Relaxed crystal structures

K2CuF4 (I4/mmm), relaxed in r2SCAN:
{"group": "I4/mmm", "cell": {"a": 4.108, "c": 12.656}, "sites": [["K", "4e", 0, 0, 0.3588], ["Cu", "2a", 0, 0, 0], ["F", "4c", 0, 0.5, 0], ["F", "4e", 0, 0, 0.152]]}

KCu2F5 (Cmmm), relaxed in r2SCAN:
{"group": "Cmmm", "cell": {"a": 4.675, "b": 11.461, "c": 3.812}, "sites": [["K", "2c", 0.5, 0, 0.5], ["Cu", "4i", 0, 0.1667, 0], ["F", "2a", 0, 0, 0], ["F", "4i", 0, 0.332, 0], ["F", "4j", 0, 0.158, 0.5]]}

KLiCuF5 (Amm2), relaxed in r2SCAN:
{"group": "Amm2", "cell": {"a": 3.753, "b": 3.889, "c": 13.361}, "sites": [["K", "2b", 0.5, 0, 0.49], ["Cu", "2a", 0, 0, 0.1747], ["Li", "2a", 0, 0, 0.8402], ["F", "2a", 0, 0, 0.0366], ["F", "2a", 0, 0, 0.3121], ["F", "2a", 0, 0, 0.6759], ["F", "2b", 0.5, 0, 0.1677], ["F", "2b", 0.5, 0, 0.8697]]}

KLiCuF5 (Amm2), relaxed in HSE06:
{"group": "Amm2", "cell": {"a": 3.712, "b": 3.795, "c": 15.301}, "sites": [["K", "2b", 0.5, 0, 0.49], ["Cu", "2a", 0, 0, 0.1694], ["Li", "2a", 0, 0, 0.8332], ["F", "2a", 0, 0, 0.0478], ["F", "2a", 0, 0, 0.2896], ["F", "2a", 0, 0, 0.6705], ["F", "2b", 0.5, 0, 0.164], ["F", "2b", 0.5, 0, 0.8783]]}

K2LiCuF6 (Fm-3m), relaxed in HSE06:
{"group": "Fm-3m", "cell": {"a": 7.971}, "sites": [["K", "8c", 0.25, 0.25, 0.25], ["Li", "4b", 0.5, 0.5, 0.5], ["Cu", "4a", 0, 0, 0], ["F", "24e", 0.2376, 0, 0]]}

KLi2CuF5 (Amm2), relaxed in r2SCAN:
{"group": "Amm2", "cell": {"a": 3.971, "b": 3.715, "c": 13.996}, "sites": [["K", "2b", 0.5, 0, 0.5074], ["Cu", "2a", 0, 0, 0.1527], ["Li", "2a", 0, 0, 0.8619], ["Li", "2b", 0.5, 0, 0.2986], ["F", "2a", 0, 0, 0.0002], ["F", "2a", 0, 0, 0.3134], ["F", "2a", 0, 0, 0.6514], ["F", "2b", 0.5, 0, 0.1618], ["F", "2b", 0.5, 0, 0.8499]]}

KCuOF2 (P4/mmm), relaxed in r2SCAN:
{"group": "P4/mmm", "cell": {"a": 4.161, "c": 3.605}, "sites": [["K", "1d", 0.5, 0.5, 0.5], ["Cu", "1a", 0, 0, 0], ["O", "1b", 0, 0, 0.5], ["F", "2f", 0, 0.5, 0]]}

KNaCu2F6 (P2/m), relaxed in r2SCAN:
{"group": "P2/m", "cell": {"a": 5.808, "b": 3.892, "c": 5.649, "beta": 91.11}, "sites": [["K", "1a", 0, 0, 0], ["Na", "1g", 0.5, 0, 0.5], ["Cu", "1f", 0, 0.5, 0.5], ["Cu", "1e", 0.5, 0.5, 0], ["F", "1c", 0, 0, 0.5], ["F", "1d", 0.5, 0, 0], ["F", "2n", 0.1981, 0.5, 0.7653], ["F", "2n", 0.6785, 0.5, 0.7218]]}
